Relaxed structures: Cu(111) on Ti-ended Ti3SiC2(0001) (312 MAX structure)

The metal film is strained to fit the substrate, and the learned potential PET-MAD placed it. DFT then relaxed the substrate's upper half and the film's two nearest planes, with the rest of the film rigid.

The substrate's slab alone (32 C, 16 Si and 48 Ti atoms), relaxed in r2SCAN+rVV10:
96
Lattice="4.5923 2.6514 0 -6.1231 10.6054 0 0 0 35.3067" pbc="T T F"
Si 1.529 2.65 5.5
Si 4.591 2.65 5.5
Si -0.002 5.301 5.5
Si 3.06 5.301 5.5
Si -1.532 7.952 5.5
Si 1.529 7.952 5.5
Si -3.063 10.604 5.5
Si -0.002 10.604 5.5
Ti 1.53 0.884 7.644
Ti 0 3.535 7.644
Ti 3.061 3.535 7.644
Ti -1.531 6.186 7.644
Ti 1.53 6.186 7.644
Ti -3.062 8.838 7.644
Ti 0 8.838 7.644
Ti -1.531 11.489 7.644
C 0 1.767 8.748
C 3.061 1.767 8.748
C -1.531 4.419 8.748
C 1.531 4.419 8.748
C -3.062 7.07 8.748
C 0 7.07 8.748
C -4.592 9.721 8.748
C -1.531 9.721 8.748
Ti 0 0 10.032
Ti -1.531 2.651 10.032
Ti 1.531 2.651 10.032
Ti -3.061 5.303 10.032
Ti 0 5.303 10.032
Ti -4.592 7.954 10.032
Ti -1.531 7.954 10.032
Ti -3.061 10.605 10.032
C 1.531 0.884 11.312
C 0 3.535 11.312
C 3.061 3.535 11.312
C -1.531 6.186 11.312
C 1.531 6.186 11.312
C -3.062 8.838 11.312
C 0 8.838 11.312
C -1.531 11.489 11.312
Ti 0 1.768 12.421
Ti 3.062 1.768 12.421
Ti -1.531 4.419 12.421
Ti 1.531 4.419 12.421
Ti -3.062 7.07 12.421
Ti 0 7.07 12.421
Ti -4.592 9.722 12.421
Ti -1.531 9.722 12.421
Si 0 0 14.446
Si -1.531 2.651 14.446
Si 1.531 2.651 14.446
Si -3.062 5.303 14.446
Si 0 5.303 14.446
Si -4.592 7.954 14.446
Si -1.531 7.954 14.446
Si -3.062 10.605 14.446
Ti 0 1.767 16.487
Ti 3.062 1.767 16.487
Ti -1.531 4.418 16.487
Ti 1.531 4.418 16.487
Ti -3.061 7.07 16.487
Ti 0 7.07 16.487
Ti -4.592 9.721 16.487
Ti -1.531 9.721 16.487
C 1.531 0.883 17.59
C 0 3.534 17.59
C 3.062 3.534 17.59
C -1.53 6.186 17.59
C 1.531 6.186 17.59
C -3.061 8.837 17.59
C 0 8.837 17.59
C -1.53 11.489 17.59
Ti 0.001 -0.001 18.853
Ti -1.53 2.651 18.853
Ti 1.532 2.651 18.853
Ti -3.061 5.302 18.853
Ti 0.001 5.302 18.853
Ti -4.592 7.953 18.853
Ti -1.53 7.953 18.853
Ti -3.061 10.605 18.853
C 0.001 1.767 20.187
C -1.53 4.418 20.187
C 1.532 4.418 20.187
C -3.061 7.069 20.187
C 0.001 7.069 20.187
C -4.591 9.721 20.187
C -1.53 9.721 20.187
C -3.061 12.372 20.187
Ti 0.001 3.534 21.218
Ti 3.063 3.534 21.218
Ti -1.53 6.186 21.218
Ti 1.532 6.186 21.218
Ti -3.06 8.837 21.218
Ti 0.001 8.837 21.218
Ti -4.591 11.488 21.218
Ti -1.53 11.488 21.218

The strained film alone (48 Cu atoms), relaxed in r2SCAN+rVV10:
48
Lattice="4.5923 2.6514 0 -6.1231 10.6054 0 0 0 35.3067" pbc="T T F"
Cu -0.232 1.102 23.525
Cu 2.064 2.428 23.525
Cu -0.104 3.533 23.525
Cu -2.273 4.637 23.525
Cu 2.192 4.858 23.525
Cu 0.023 5.963 23.525
Cu -2.145 7.068 23.525
Cu -4.314 8.173 23.525
Cu 0.151 8.393 23.525
Cu -2.018 9.498 23.525
Cu -4.186 10.603 23.525
Cu -1.89 11.929 23.525
Cu 0.67 2.192 25.567
Cu -1.499 3.297 25.567
Cu 2.966 3.518 25.567
Cu 0.797 4.623 25.567
Cu -1.371 5.728 25.567
Cu -3.54 6.832 25.567
Cu 0.925 7.053 25.567
Cu -1.244 8.158 25.567
Cu -3.412 9.263 25.567
Cu -5.581 10.367 25.567
Cu -1.116 10.588 25.567
Cu -3.285 11.693 25.567
Cu 1.434 0.866 27.619
Cu -0.735 1.971 27.619
Cu 3.73 2.192 27.619
Cu 1.561 3.297 27.619
Cu -0.607 4.402 27.619
Cu -2.776 5.506 27.619
Cu 1.689 5.727 27.619
Cu -0.48 6.832 27.619
Cu -2.648 7.937 27.619
Cu -4.817 9.042 27.619
Cu -0.352 9.262 27.619
Cu -2.521 10.367 27.619
Cu -0.054 0.793 29.675
Cu 2.242 2.119 29.675
Cu 0.073 3.223 29.675
Cu -2.095 4.328 29.675
Cu 2.369 4.549 29.675
Cu 0.201 5.654 29.675
Cu -1.968 6.758 29.675
Cu -4.137 7.863 29.675
Cu 0.328 8.084 29.675
Cu -1.84 9.189 29.675
Cu -4.009 10.294 29.675
Cu -1.713 11.619 29.675
